Relaxed crystal structures

NaCu4As2 (R-3m), relaxed in r2SCAN:
{"group": "R-3m", "cell": {"a": 4.064, "c": 23.846}, "sites": [["Na", "3a", 0, 0, 0], ["Cu", "6c", 0, 0, 0.1443], ["Cu", "6c", 0, 0, 0.4413], ["As", "6c", 0, 0, 0.2482]]}

Na2CuSn14As2 (F-43m), relaxed in r2SCAN:
{"group": "F-43m", "cell": {"a": 17.362}, "sites": [["Na", "16e", 0.8592, 0.8592, 0.8592], ["Cu", "4a", 0, 0, 0], ["Cu", "4d", 0.75, 0.75, 0.75], ["As", "16e", 0.0813, 0.0813, 0.0813], ["Sn", "16e", 0.6659, 0.6659, 0.6659], ["Sn", "48h", 0.0591, 0.0591, 0.2342], ["Sn", "48h", 0.6922, 0.6922, 0.5054]]}

NaCu3Pb5 (P6/mmm), relaxed in r2SCAN:
{"group": "P6/mmm", "cell": {"a": 5.512, "c": 8.56}, "sites": [["Na", "1a", 0, 0, 0], ["Cu", "3g", 0.5, 0, 0.5], ["Pb", "1b", 0, 0, 0.5], ["Pb", "4h", "1/3", "2/3", 0.2191]]}

Na2Mg5Cu4 (I4/mmm), relaxed in r2SCAN:
{"group": "I4/mmm", "cell": {"a": 3.161, "c": 41.859}, "sites": [["Mg", "2a", 0, 0, 0], ["Cu", "4e", 0, 0, 0.4631], ["Mg", "4e", 0, 0, 0.0736], ["Cu", "4e", 0, 0, 0.3899], ["Mg", "4e", 0, 0, 0.1471], ["Na", "4e", 0, 0, 0.2867]]}

Na3Li4Cu10 (P4/mmm), relaxed in r2SCAN:
{"group": "P4/mmm", "cell": {"a": 3.642, "c": 22.236}, "sites": [["Cu", "1a", 0, 0, 0], ["Cu", "1c", 0.5, 0.5, 0], ["Cu", "4i", 0, 0.5, 0.0784], ["Cu", "2g", 0, 0, 0.157], ["Cu", "2h", 0.5, 0.5, 0.1564], ["Li", "4i", 0, 0.5, 0.2407], ["Na", "2g", 0, 0, 0.3711], ["Na", "1d", 0.5, 0.5, 0.5]]}

Na3Li4Cu18 (P4/mmm), relaxed in r2SCAN:
{"group": "P4/mmm", "cell": {"a": 3.622, "c": 28.952}, "sites": [["Cu", "1a", 0, 0, 0], ["Cu", "1c", 0.5, 0.5, 0], ["Cu", "4i", 0, 0.5, 0.0609], ["Cu", "2g", 0, 0, 0.1216], ["Cu", "2h", 0.5, 0.5, 0.1215], ["Cu", "4i", 0, 0.5, 0.1822], ["Cu", "2g", 0, 0, 0.243], ["Cu", "2h", 0.5, 0.5, 0.2425], ["Li", "4i", 0, 0.5, 0.308], ["Na", "2g", 0, 0, 0.4061], ["Na", "1d", 0.5, 0.5, 0.5]]}

NaCu3Sb5 (P6/mmm), relaxed in r2SCAN:
{"group": "P6/mmm", "cell": {"a": 5.399, "c": 8.541}, "sites": [["Na", "1a", 0, 0, 0], ["Cu", "3g", 0.5, 0, 0.5], ["Sb", "1b", 0, 0, 0.5], ["Sb", "4h", "1/3", "2/3", 0.2296]]}
